Relaxed structures from a DFT study of interstitial H in amorphous In-W oxide (In:W = 14:1)

They can include metastable forms and reference structures, such as a clean host or a free molecule. Learned potentials proposed many of the starting structures, and made any amorphous part.

A periodic cell (HIn56O96W4, charge +1), relaxed in r2SCAN:
157
Lattice="12.7187 0 0 0 12.7187 0 0 0 12.7187" pbc="T T T"
In 10.65 5.171 0.03
In 12.349 11.632 0.011
In 5.127 1.331 0.105
O 9.402 11.962 0.226
In 12.165 8.012 0.309
In 7.553 6.884 0.472
O 6.36 12.198 0.541
O 5.686 7.808 0.707
In 9.524 9.772 0.701
In 2.327 6.797 0.794
In 4.611 4.563 0.949
In 7.723 3.394 0.987
In 3.203 10.933 0.965
O 3.41 0.523 1.104
O 9.731 1.938 1.13
O 0.043 3.267 1.095
O 2.978 8.78 1.143
In 1.794 2.081 1.25
O 11.809 0.441 1.291
O 6.492 5.218 1.479
O 5.662 2.681 1.608
O 10.588 8.173 1.584
W 9.81 0.228 1.842
O 2.929 3.681 1.826
O 0.529 6.566 1.849
O 7.741 10.113 1.968
O 10.556 5.068 2.092
O 5.114 10.378 2.25
O 10.465 11.066 2.164
W 6.55 11.49 2.199
O 8.079 0.2 2.325
O 3.749 6.136 2.287
In 4.468 8.19 2.428
O 8.034 7.337 2.526
In 12.511 4.564 2.839
O 2.526 11.319 2.885
O 7.896 3.199 3.075
O 5.566 0.07 3.238
O 1.466 1.385 3.164
In 10.028 6.89 3.208
In 3.348 0.408 3.386
In 6.764 5.809 3.486
O 10.301 0.504 3.641
In 6.012 2.396 3.639
O 0.088 9.068 3.736
In 3.319 4.313 3.792
In 11.099 10.202 3.916
In 12.375 1.057 3.982
O 11.571 3.029 3.999
In 0.934 7.2 3.988
O 5.761 7.697 4
In 7.553 8.975 4.053
O 7.465 11.234 4.137
O 3.897 2.259 4.207
In 9.585 3.638 4.177
O 2.799 8.48 4.227
O 1.496 5.118 4.305
O 11.704 6.161 4.304
O 8.637 5.553 4.448
O 9.694 8.69 4.439
In 1.583 10.361 4.376
O 5.407 4.474 4.48
O 12.546 11.725 4.52
In 8.943 12.571 5.174
In 5.869 11.978 5.423
O 6.095 1.498 5.496
O 3.776 12.376 5.528
O 9.01 1.99 5.61
In 4.327 8.222 5.649
O 5.69 9.919 5.645
O 10.174 10.986 5.696
O 7.801 7.874 5.98
O 12.52 1.277 6.172
O 0.704 7.123 6.226
In 4.069 1.648 6.335
O 10.203 4.339 6.276
O 3.826 6.165 6.263
In 11.715 5.802 6.433
O 2.961 3.506 6.491
H 6.956 7.806 6.506
O 1.329 10.733 6.471
In 8.577 5.86 6.555
In 1.953 5.413 6.744
In 9.711 9.073 6.719
In 12.058 11.748 6.724
O 7.528 12.51 6.703
In 10.767 2.347 6.773
In 5.131 4.619 6.768
In 7.361 2.191 7.025
O 7.212 4.405 7.071
O 0.268 4.165 7.234
O 10.188 7.046 7.216
In 1.302 2.307 7.252
O 5.572 7.833 7.342
O 3.128 9.057 7.418
In 0.989 8.81 7.451
O 11.671 9.651 7.464
In 3.102 11.356 7.46
O 10.384 0.292 7.55
In 6.238 9.736 7.726
O 2.646 0.776 7.806
O 5.327 2.634 7.764
O 8.28 10.064 8.017
O 5.126 11.489 8.067
In 8.541 12.224 8.488
O 2.107 6.47 8.595
O 7.771 6.901 8.551
In 3.967 7.372 8.597
O 10.656 2.746 8.807
O 5.301 5.566 8.828
O 12.006 5.938 8.926
O 12.653 11.905 8.889
O 7.907 1.571 8.952
O 0.526 2.036 9.195
In 12.268 3.918 9.487
In 10.201 6.735 9.522
In 11.191 0.647 9.572
O 3.339 3.481 9.553
W 6.971 5.689 9.61
O 0.67 8.936 9.581
In 11.558 10.101 9.643
O 8.932 5.123 9.739
O 10.012 8.706 9.731
O 2.778 11.363 9.667
In 5.417 2.49 9.849
In 1.531 0.309 9.876
O 6.141 9.414 9.915
O 9.983 11.5 9.937
O 6.931 3.861 10.103
In 8.993 3.063 10.157
In 0.774 6.797 10.193
In 8.261 9.689 10.248
In 5.099 11.504 10.195
O 7.321 11.715 10.307
O 3.601 8.078 10.503
O 1.15 4.713 10.743
O 4.849 0.765 10.789
In 2.262 9.644 10.939
O 9.859 1.394 11.1
O 6.6 6.603 11.085
W 2.726 3.815 11.167
O 12.543 0.503 11.334
O 11.1 3.726 11.327
O 11.385 6.69 11.548
In 5.268 8.591 11.638
In 8.149 0.288 11.665
O 2.02 2.275 11.789
O 4.528 3.299 11.868
O 4.276 10.48 11.878
O 1.237 7.807 11.975
O 11.441 9.886 12.13
O 7.186 2.029 12.154
O 3.198 5.379 12.174
O 8.24 8.737 12.151
O 1.532 10.979 12.388
In 11.528 2.061 12.541
O 8.598 5.05 12.658

A periodic cell (HIn56O96W4, charge +1), relaxed in HSE06:
157
Lattice="12.7187 0 0 0 12.7187 0 0 0 12.7187" pbc="T T T"
In 5.126 1.363 0.116
O 9.391 11.955 0.234
In 12.152 8 0.299
In 7.552 6.901 0.471
O 6.361 12.218 0.562
O 5.711 7.843 0.681
In 9.542 9.776 0.703
In 2.321 6.846 0.802
In 7.689 3.419 1.006
In 4.59 4.582 0.985
In 3.2 10.945 0.962
O 3.422 0.535 1.121
O 9.755 1.901 1.139
O 0.052 3.225 1.134
O 3.023 8.801 1.126
O 11.802 0.395 1.246
In 1.815 2.093 1.304
O 6.469 5.241 1.498
O 5.646 2.701 1.627
O 10.614 8.207 1.604
W 9.824 0.208 1.845
O 2.937 3.691 1.877
O 0.54 6.618 1.852
O 7.743 10.118 1.945
O 10.603 5.118 2.042
O 5.131 10.383 2.24
O 10.463 11.06 2.177
W 6.559 11.482 2.196
O 8.103 0.164 2.347
O 3.746 6.175 2.263
In 4.496 8.193 2.411
O 8.049 7.331 2.523
In 12.505 4.572 2.827
O 2.557 11.302 2.898
O 7.893 3.183 3.077
O 1.463 1.334 3.18
In 10.047 6.886 3.186
O 5.586 0.055 3.251
In 3.361 0.392 3.395
In 6.764 5.819 3.491
O 10.315 0.491 3.637
In 6 2.407 3.645
In 3.302 4.293 3.837
O 0.091 9.067 3.81
In 11.108 10.196 3.916
In 12.37 1.072 4.006
O 11.549 3.035 3.962
In 0.942 7.198 3.998
O 5.777 7.722 3.994
In 7.594 8.953 4.018
O 7.448 11.175 4.134
O 3.894 2.244 4.211
In 9.569 3.604 4.198
O 1.482 5.12 4.264
O 11.706 6.161 4.298
O 2.795 8.477 4.251
O 8.642 5.535 4.429
O 9.707 8.676 4.433
In 1.587 10.365 4.379
O 5.388 4.487 4.467
O 12.541 11.733 4.541
In 8.936 12.541 5.152
In 5.866 11.968 5.4
O 6.083 1.503 5.493
O 3.792 12.383 5.537
O 9.007 1.956 5.606
In 4.326 8.231 5.661
O 5.619 9.945 5.712
O 10.164 10.97 5.682
O 7.803 7.871 5.971
O 12.492 1.309 6.175
In 4.06 1.651 6.331
O 10.2 4.308 6.277
O 3.833 6.162 6.282
O 0.709 7.102 6.25
In 11.717 5.774 6.401
O 2.942 3.511 6.461
In 8.583 5.847 6.528
H 6.97 7.819 6.504
O 1.341 10.736 6.469
In 9.705 9.054 6.711
In 12.046 11.739 6.71
O 7.519 12.48 6.67
In 10.726 2.313 6.801
In 5.142 4.627 6.762
In 1.967 5.429 6.801
In 7.34 2.19 7.002
O 7.21 4.384 6.992
In 1.286 2.331 7.224
O 0.281 4.2 7.232
O 10.196 7.017 7.193
O 5.567 7.847 7.364
In 0.985 8.821 7.425
O 3.109 9.043 7.427
O 11.668 9.643 7.438
In 3.114 11.352 7.455
O 10.381 0.264 7.552
O 2.618 0.777 7.757
O 5.304 2.648 7.757
In 6.228 9.746 7.751
O 8.273 10.055 8.008
O 5.107 11.477 8.123
O 7.79 6.822 8.52
In 8.526 12.212 8.463
O 2.142 6.449 8.643
In 3.973 7.383 8.608
O 10.696 2.714 8.824
O 5.323 5.556 8.831
O 7.985 1.567 8.865
O 12.614 11.905 8.862
O 12.004 5.918 8.966
O 0.592 2.083 9.184
In 12.278 3.906 9.508
In 10.197 6.711 9.511
In 11.143 0.604 9.584
O 3.321 3.506 9.6
W 6.984 5.661 9.612
O 0.663 8.937 9.557
In 11.544 10.069 9.6
O 10.002 8.678 9.692
O 2.74 11.385 9.655
In 1.491 0.307 9.786
In 5.322 2.557 9.846
O 8.941 5.096 9.787
O 6.184 9.433 9.945
O 9.973 11.452 9.91
In 8.992 3.026 10.111
O 6.93 3.824 10.057
In 0.769 6.806 10.188
In 5.122 11.549 10.216
In 8.29 9.709 10.255
O 7.338 11.75 10.309
O 3.617 8.132 10.494
O 4.887 0.809 10.798
O 1.14 4.73 10.764
In 2.254 9.668 10.912
O 9.831 1.38 11.09
O 6.628 6.584 11.065
W 2.701 3.849 11.209
O 12.533 0.506 11.292
O 11.122 3.697 11.351
O 11.357 6.694 11.556
In 5.262 8.645 11.64
In 8.131 0.299 11.704
O 2.013 2.337 11.86
O 4.516 3.335 11.895
O 4.279 10.526 11.866
O 1.224 7.813 11.962
O 8.287 8.737 12.146
O 11.445 9.883 12.126
O 7.192 2.036 12.208
O 3.166 5.389 12.213
O 1.534 10.953 12.396
In 11.545 2.047 12.557
O 8.575 5.066 12.703
In 10.617 5.164 12.711
In 12.36 11.627 12.672

A periodic cell (HIn56O96W4, charge -1), relaxed in r2SCAN:
157
Lattice="12.7187 0 0 0 12.7187 0 0 0 12.7187" pbc="T T T"
O 8.495 5.151 0.024
In 10.551 5.249 0.01
In 12.394 11.635 0.032
In 5.162 1.429 0.134
O 9.35 11.982 0.318
In 12.166 8.015 0.35
In 7.467 6.941 0.584
O 6.522 12.33 0.605
In 2.323 6.914 0.748
O 5.637 7.892 0.661
In 9.503 9.771 0.741
In 3.237 11.047 0.844
O 3.449 0.547 1.105
O 0.086 3.255 1.085
In 7.625 3.526 1.116
O 2.929 8.936 1.06
O 9.763 1.879 1.171
In 4.499 4.634 1.166
O 11.877 0.453 1.325
In 1.837 2.084 1.279
O 10.438 8.014 1.425
O 5.622 2.739 1.703
O 6.41 5.308 1.681
O 0.524 6.626 1.835
W 9.916 0.204 1.879
O 2.855 3.703 2.034
O 10.545 5.036 2.065
O 7.81 10.191 2.078
O 5.111 10.506 2.128
O 10.637 11.03 2.095
O 3.689 6.332 2.219
W 6.557 11.573 2.263
In 4.409 8.349 2.354
O 7.999 7.369 2.597
O 8.238 0.095 2.652
In 12.519 4.583 2.796
O 2.506 11.268 2.809
O 5.601 0.19 3.134
O 7.929 3.096 3.133
O 1.543 1.385 3.205
In 10.014 6.863 3.184
In 3.39 0.275 3.418
O 10.448 0.459 3.666
In 6.013 2.351 3.718
In 6.599 5.96 3.711
O 0.178 9.071 3.707
O 11.606 3.034 3.935
O 5.727 8.067 3.882
In 11.236 10.27 3.905
In 12.441 1.082 4.003
In 0.966 7.182 4.005
In 7.689 9.018 3.996
In 3.112 3.935 4.097
In 9.609 3.659 4.203
O 3.916 2.031 4.333
O 1.438 5.109 4.331
O 11.702 6.165 4.262
O 2.829 8.441 4.303
O 9.86 8.729 4.305
O 7.175 11.142 4.297
O 5.24 4.325 4.439
O 8.646 5.579 4.428
In 1.688 10.331 4.413
O 12.68 11.735 4.55
In 8.826 12.581 4.997
O 3.803 12.199 5.497
O 6.134 1.366 5.556
O 9.014 1.945 5.582
In 4.446 8.02 5.639
O 10.199 11.095 5.611
O 6.252 6.419 5.8
In 5.888 11.789 5.91
O 7.907 8.419 6.039
O 12.461 1.248 6.181
O 10.215 4.257 6.22
O 2.796 3.435 6.335
O 0.628 7.069 6.263
O 5.342 9.804 6.318
In 4.084 1.506 6.426
In 11.615 5.762 6.38
In 8.268 6.131 6.45
O 3.724 6.196 6.525
O 1.354 10.676 6.509
In 9.773 9.187 6.598
In 5.307 4.75 6.666
In 12.089 11.77 6.737
O 7.691 12.493 6.734
In 10.716 2.314 6.817
In 1.864 5.369 6.844
In 7.391 2.23 6.997
O 10.084 7.046 7.122
In 1.242 2.267 7.247
O 0.199 4.12 7.298
O 7.38 4.382 7.315
In 3.231 11.15 7.429
In 0.942 8.767 7.462
O 3.053 8.922 7.499
O 11.649 9.672 7.461
O 5.28 2.757 7.647
O 10.414 0.297 7.68
In 6.697 8.989 7.722
O 2.564 0.736 7.769
H 5.363 7.745 7.82
O 5.093 12.023 7.995
O 8.435 10.092 8.149
O 7.691 7.016 8.56
In 8.561 12.247 8.554
O 1.97 6.384 8.723
In 3.803 7.291 8.672
O 10.579 2.77 8.844
O 5.296 5.596 8.834
O 11.892 5.916 8.915
O 12.657 11.86 8.922
O 7.746 1.63 8.992
O 0.461 1.973 9.206
In 10.073 6.772 9.301
In 12.22 3.903 9.499
In 11.21 0.646 9.641
O 3.448 3.455 9.64
W 6.931 5.68 9.636
O 0.636 8.904 9.584
O 2.834 11.298 9.6
In 5.505 2.409 9.682
In 11.56 10.076 9.665
In 1.556 0.239 9.813
O 8.865 5.179 9.81
O 6.226 9.5 9.816
O 10.066 8.652 9.947
O 10.012 11.47 10.04
In 5.176 11.57 10.057
In 8.94 3.085 10.194
O 6.846 3.896 10.219
In 0.608 6.749 10.279
In 8.359 9.812 10.326
O 7.361 11.805 10.361
O 3.666 8.098 10.565
O 1.121 4.628 10.73
O 4.934 0.822 10.817
In 2.284 9.624 10.904
O 9.81 1.391 11.111
O 6.565 6.633 11.076
W 2.738 3.793 11.225
O 12.513 0.523 11.372
O 11.001 3.74 11.361
O 11.499 6.657 11.587
In 5.392 8.713 11.574
In 8.102 0.362 11.785
O 2.016 2.245 11.82
O 4.39 10.586 11.8
O 1.224 7.887 11.955
O 4.427 3.349 12.099
O 3.087 5.379 12.221
O 8.106 8.862 12.197
O 11.463 9.896 12.204
O 1.586 11.118 12.226
O 7.227 2.156 12.253
In 11.536 2.095 12.562

A periodic cell (HIn56O96W4, charge -1), relaxed in HSE06:
157
Lattice="12.7187 0 0 0 12.7187 0 0 0 12.7187" pbc="T T T"
In 5.156 1.454 0.13
O 8.508 5.151 0.057
O 9.321 11.989 0.339
In 12.158 8.025 0.385
In 7.503 6.943 0.574
O 5.704 7.915 0.606
O 6.524 12.358 0.633
In 2.316 6.977 0.762
In 9.51 9.782 0.753
In 3.252 11.068 0.846
O 3.004 8.96 1.039
O 3.458 0.555 1.117
O 0.08 3.209 1.124
In 7.609 3.532 1.126
O 9.777 1.857 1.184
In 4.499 4.633 1.152
O 11.854 0.406 1.276
In 1.846 2.085 1.337
O 10.443 8.058 1.475
O 5.603 2.754 1.698
O 6.402 5.314 1.671
O 0.537 6.719 1.838
W 9.92 0.193 1.884
O 10.594 5.09 2.025
O 2.905 3.678 2.051
O 7.793 10.196 2.072
O 5.124 10.527 2.117
O 10.597 11.036 2.13
O 3.725 6.361 2.154
In 4.494 8.345 2.283
W 6.565 11.583 2.27
O 7.993 7.35 2.603
O 8.248 0.077 2.689
In 12.492 4.565 2.802
O 2.539 11.253 2.835
O 7.899 3.108 3.142
O 5.612 0.193 3.16
O 1.53 1.336 3.222
In 10.014 6.859 3.181
In 3.4 0.26 3.446
O 10.453 0.465 3.659
In 5.984 2.354 3.725
In 6.603 5.94 3.695
O 0.154 9.059 3.787
O 11.559 3.025 3.918
O 5.72 8.064 3.862
In 11.222 10.26 3.907
In 12.427 1.091 4.024
In 0.957 7.166 4.019
In 7.681 9.008 3.987
In 3.093 3.931 4.115
O 1.402 5.082 4.201
In 9.572 3.617 4.251
O 11.692 6.172 4.272
O 9.837 8.722 4.31
O 7.144 11.108 4.285
O 3.891 2.023 4.358
O 5.213 4.323 4.445
O 8.648 5.558 4.43
O 2.786 8.412 4.354
In 1.678 10.314 4.406
O 12.664 11.733 4.566
In 8.808 12.567 4.978
O 3.833 12.198 5.52
O 6.118 1.414 5.594
O 8.985 1.917 5.601
In 4.441 7.997 5.613
O 10.179 11.085 5.589
O 6.227 6.415 5.762
In 5.877 11.751 5.902
O 7.891 8.413 6.042
O 12.461 1.275 6.18
O 10.244 4.203 6.233
O 2.782 3.48 6.335
O 0.646 7.018 6.302
O 5.325 9.764 6.322
In 4.1 1.512 6.444
In 11.619 5.725 6.352
In 8.236 6.159 6.422
O 1.376 10.667 6.497
O 3.728 6.206 6.569
In 9.761 9.178 6.566
In 5.297 4.755 6.66
In 12.087 11.763 6.706
O 7.671 12.418 6.694
In 10.68 2.257 6.83
In 7.356 2.251 7.035
In 1.891 5.387 6.986
O 10.083 7.017 7.079
In 1.239 2.297 7.225
O 0.222 4.156 7.327
O 7.358 4.398 7.274
In 0.943 8.768 7.431
O 11.649 9.656 7.407
In 3.247 11.109 7.43
O 3.036 8.914 7.538
O 10.442 0.251 7.659
O 2.563 0.76 7.727
O 5.249 2.768 7.721
In 6.694 9.003 7.73
H 5.393 7.722 7.86
O 5.09 11.948 8.008
O 8.45 10.073 8.143
O 7.707 6.98 8.544
In 8.572 12.231 8.51
In 3.823 7.319 8.705
O 10.647 2.721 8.849
O 2.011 6.381 8.834
O 7.965 1.585 8.888
O 5.309 5.573 8.856
O 12.64 11.857 8.876
O 11.879 5.918 8.957
O 0.523 2.003 9.197
In 10.042 6.761 9.231
In 12.222 3.904 9.497
In 11.195 0.619 9.638
O 3.291 3.537 9.638
W 6.96 5.642 9.611
O 0.621 8.916 9.556
In 11.545 10.057 9.58
O 2.802 11.31 9.588
In 1.542 0.234 9.698
In 5.264 2.613 9.804
O 8.889 5.141 9.783
O 6.279 9.502 9.826
O 10.08 8.625 9.912
O 10.031 11.442 10.014
In 8.972 3.042 10.137
O 6.891 3.837 10.141
In 5.213 11.627 10.063
In 0.557 6.796 10.299
In 8.394 9.816 10.324
O 7.389 11.824 10.355
O 3.687 8.157 10.576
O 4.953 0.872 10.807
O 1.05 4.66 10.787
In 2.268 9.642 10.888
O 9.818 1.377 11.117
O 6.619 6.567 11.053
O 12.526 0.525 11.329
W 2.647 3.858 11.259
O 11.021 3.715 11.366
O 11.517 6.668 11.641
In 5.402 8.781 11.566
In 8.099 0.379 11.79
O 4.427 10.65 11.787
O 2.011 2.324 11.908
O 4.459 3.393 11.986
O 1.22 7.923 11.954
O 8.163 8.861 12.186
O 7.226 2.153 12.295
O 3.035 5.374 12.276
O 11.454 9.897 12.255
O 1.597 11.083 12.256
In 11.543 2.076 12.566
In 10.554 5.231 12.698
In 12.405 11.635 12.682

A periodic cell (In56O96W4), relaxed in r2SCAN:
156
Lattice="12.7187 0 0 0 12.7187 0 0 0 12.7187" pbc="T T T"
In 10.552 5.261 0.017
In 5.173 1.44 0.114
In 12.403 11.633 0.056
O 9.338 11.996 0.326
In 12.172 8.026 0.356
In 7.482 6.944 0.577
O 5.647 7.879 0.62
O 6.55 12.382 0.6
In 2.326 6.917 0.729
In 9.51 9.779 0.722
In 3.255 11.06 0.818
O 2.941 8.95 1.019
O 3.461 0.554 1.086
O 0.096 3.267 1.065
In 7.646 3.531 1.101
O 9.756 1.883 1.171
In 4.513 4.642 1.151
O 11.883 0.476 1.321
In 1.846 2.088 1.254
O 10.408 7.987 1.38
O 5.663 2.732 1.68
O 6.422 5.311 1.677
O 0.528 6.619 1.827
W 9.932 0.212 1.877
O 2.872 3.703 2.019
O 10.524 5.021 2.071
O 7.828 10.209 2.065
O 5.128 10.521 2.08
O 10.675 11.04 2.062
O 3.7 6.345 2.192
In 4.432 8.359 2.3
W 6.569 11.59 2.251
O 8.002 7.377 2.587
O 8.263 0.082 2.697
In 12.516 4.589 2.782
O 2.519 11.272 2.785
O 5.615 0.201 3.117
O 7.948 3.091 3.118
O 1.561 1.403 3.192
In 10.013 6.869 3.169
In 3.405 0.275 3.396
O 0.2 9.097 3.639
O 10.476 0.464 3.662
In 6.038 2.357 3.709
In 6.584 5.986 3.706
O 5.732 8.077 3.845
O 11.624 3.049 3.942
In 11.268 10.303 3.882
In 12.464 1.097 4.011
In 0.955 7.201 3.98
In 7.71 9.03 3.965
In 3.11 3.918 4.077
In 9.617 3.667 4.188
O 11.701 6.159 4.242
O 3.942 2.028 4.317
O 2.83 8.447 4.29
O 9.896 8.748 4.262
O 7.137 11.118 4.291
O 5.245 4.356 4.443
O 1.469 5.137 4.351
O 8.614 5.583 4.417
In 1.711 10.336 4.397
O 0.001 11.746 4.565
In 8.821 12.595 4.986
O 3.841 12.146 5.473
O 6.163 1.375 5.55
O 9.02 1.952 5.588
In 4.443 8.013 5.588
O 10.216 11.113 5.584
O 6.21 6.494 5.848
In 5.893 11.719 5.938
O 7.971 8.404 5.99
O 12.474 1.256 6.188
O 10.192 4.271 6.211
O 0.615 7.095 6.218
O 2.813 3.462 6.315
In 4.12 1.5 6.394
In 11.614 5.758 6.365
In 8.275 6.138 6.428
O 5.432 9.675 6.396
In 9.837 9.189 6.541
O 1.383 10.633 6.509
O 3.711 6.259 6.604
In 5.282 4.777 6.657
In 12.105 11.777 6.737
O 7.688 12.465 6.726
In 10.729 2.33 6.814
In 1.838 5.372 6.764
In 7.399 2.273 6.987
O 10.103 7.057 7.089
In 1.266 2.272 7.253
O 0.189 4.112 7.277
O 7.349 4.431 7.327
O 11.683 9.678 7.448
In 0.981 8.736 7.472
O 3.136 8.92 7.53
In 3.175 11.232 7.46
O 5.276 2.786 7.623
O 10.416 0.302 7.673
O 2.601 0.747 7.721
In 6.834 8.945 7.701
O 5.088 12.013 7.977
O 8.527 10.087 8.13
O 7.715 7.066 8.501
In 8.58 12.242 8.535
O 5.302 5.846 8.745
O 1.843 6.428 8.66
In 3.699 7.257 8.682
O 10.559 2.773 8.846
O 11.849 5.897 8.914
O 12.671 11.876 8.921
O 7.715 1.674 8.998
O 0.475 1.975 9.205
In 10.044 6.787 9.252
In 12.21 3.898 9.491
In 11.212 0.653 9.631
In 5.51 2.372 9.64
O 3.482 3.514 9.628
W 6.924 5.71 9.607
O 0.654 8.92 9.582
In 11.574 10.085 9.643
O 2.828 11.336 9.617
O 6.236 9.426 9.711
O 8.823 5.187 9.773
In 1.527 0.25 9.927
O 10.104 8.638 9.978
O 10.018 11.47 10.042
In 5.175 11.562 10.03
In 8.926 3.091 10.238
O 6.706 3.978 10.171
In 0.554 6.751 10.284
In 8.396 9.812 10.307
O 7.356 11.782 10.332
O 3.682 8.092 10.55
O 1.121 4.627 10.71
O 4.952 0.813 10.808
In 2.292 9.621 10.907
O 6.608 6.672 11.047
O 9.82 1.375 11.103
W 2.741 3.799 11.208
O 12.509 0.522 11.379
O 10.966 3.746 11.357
In 5.432 8.705 11.53
O 11.518 6.653 11.606
In 8.101 0.356 11.763
O 2.024 2.225 11.775
O 4.423 10.571 11.765
O 1.228 7.894 11.944
O 4.409 3.341 12.112
O 7.288 2.217 12.156
O 3.089 5.383 12.197
O 8.08 8.899 12.177
O 11.475 9.902 12.211
O 1.602 11.16 12.194
In 11.527 2.105 12.557
O 8.495 5.157 12.71

A periodic cell (HIn56O96W4, charge +1), relaxed in r2SCAN:
157
Lattice="12.7187 0 0 0 12.7187 0 0 0 12.7187" pbc="T T T"
In 10.653 5.216 0.016
In 5.165 1.357 0.087
In 12.394 11.597 0.091
In 12.166 8.022 0.276
O 9.269 11.984 0.327
In 7.545 6.886 0.451
O 5.701 7.836 0.698
In 9.469 9.778 0.667
O 6.496 12.292 0.663
In 2.344 6.869 0.806
In 3.281 11.002 0.94
In 7.698 3.433 1.005
In 4.576 4.566 0.987
O 3.462 0.553 1.112
O 0.059 3.235 1.084
O 3.017 8.854 1.123
O 9.696 1.877 1.168
O 11.817 0.47 1.301
In 1.851 2.111 1.29
O 10.42 8.016 1.34
O 6.469 5.243 1.47
O 5.672 2.699 1.62
O 0.49 6.666 1.784
W 9.895 0.205 1.857
O 2.933 3.723 1.925
O 10.676 11.021 2.009
O 10.579 5.037 2.075
O 7.835 10.167 2.091
O 5.143 10.416 2.221
O 3.767 6.198 2.299
W 6.554 11.541 2.317
In 4.505 8.24 2.409
O 8.038 7.319 2.486
O 8.245 0.037 2.746
In 12.522 4.52 2.818
O 2.613 11.338 2.893
O 7.918 3.205 3.078
In 10.069 6.875 3.127
O 5.612 0.175 3.204
O 1.504 1.363 3.175
In 3.405 0.442 3.436
In 6.736 5.869 3.468
O 10.451 0.454 3.644
In 6.027 2.426 3.681
O 0.113 9.086 3.695
In 3.322 4.409 3.92
In 7.748 8.921 3.924
In 11.177 10.298 3.871
In 12.427 1.101 4.028
O 11.559 3.043 4.02
In 0.877 7.182 3.976
O 5.76 7.816 4.04
O 3.927 2.336 4.234
In 9.578 3.691 4.205
O 1.385 5.101 4.151
O 2.742 8.461 4.186
O 11.666 6.18 4.307
O 9.855 8.702 4.285
In 1.617 10.372 4.349
O 7.101 11.025 4.338
O 8.617 5.635 4.434
O 5.527 4.5 4.511
O 12.627 11.739 4.553
In 8.82 12.606 4.977
H 5.82 9.627 5.17
O 3.771 12.443 5.534
O 6.08 1.497 5.559
O 8.981 2.01 5.577
O 10.125 11.062 5.583
In 4.067 7.972 5.666
O 3.596 5.832 5.811
In 5.824 11.961 5.883
O 7.879 8.153 5.974
O 5.35 9.804 5.996
O 12.445 1.245 6.191
O 10.137 4.365 6.267
O 0.722 7.052 6.27
In 4.042 1.74 6.368
In 11.678 5.782 6.419
O 2.709 3.37 6.483
In 8.526 6.051 6.5
O 1.364 10.687 6.472
In 9.75 9.144 6.588
In 12.03 11.766 6.724
O 7.643 12.566 6.676
In 10.7 2.355 6.786
In 5.252 4.904 6.761
In 1.89 5.297 6.899
In 7.351 2.289 7.022
O 7.272 4.55 7.183
O 10.194 7.099 7.215
O 5.329 7.27 7.169
In 1.198 2.21 7.316
O 0.148 4.103 7.277
In 0.941 8.8 7.439
O 11.648 9.693 7.434
O 3.085 8.903 7.466
In 3.083 11.36 7.469
O 10.405 0.294 7.619
In 6.651 8.857 7.598
O 5.296 2.845 7.718
O 2.595 0.745 7.893
O 5.091 11.698 7.938
O 8.336 10.06 8.001
O 7.68 7.006 8.536
In 8.545 12.233 8.469
O 2.192 6.326 8.703
O 10.583 2.775 8.812
In 3.946 7.404 8.783
O 7.865 1.597 8.933
O 12.022 5.946 8.892
O 12.655 11.86 8.915
O 5.28 5.546 8.983
O 0.417 1.976 9.262
In 12.208 3.914 9.485
In 10.225 6.761 9.465
In 11.196 0.636 9.602
O 3.285 3.453 9.57
W 6.989 5.691 9.635
O 0.672 8.895 9.564
O 8.923 5.177 9.718
O 6.132 9.325 9.691
In 11.56 10.096 9.671
O 2.799 11.298 9.667
In 5.37 2.547 9.802
In 1.526 0.255 9.904
O 10.035 8.694 9.86
In 5.119 11.528 10.028
O 9.948 11.48 9.962
O 6.941 3.87 10.134
In 8.968 3.063 10.186
In 0.747 6.767 10.222
In 8.279 9.751 10.189
O 7.294 11.713 10.29
O 3.687 8.101 10.662
O 4.922 0.79 10.757
O 1.091 4.669 10.756
In 2.288 9.625 10.974
O 9.85 1.367 11.117
O 6.659 6.616 11.104
W 2.687 3.807 11.19
O 11.036 3.721 11.339
O 12.534 0.451 11.379
O 11.464 6.661 11.497
In 5.447 8.741 11.642
In 8.107 0.292 11.661
O 2.011 2.261 11.825
O 4.416 10.584 11.84
O 4.506 3.32 11.876
O 1.261 7.847 11.957
O 8.043 8.89 12.117
O 11.457 9.902 12.11
O 7.227 2.074 12.156
O 3.124 5.363 12.212
O 1.591 11.027 12.378
In 11.541 2.059 12.528
O 8.603 5.074 12.665
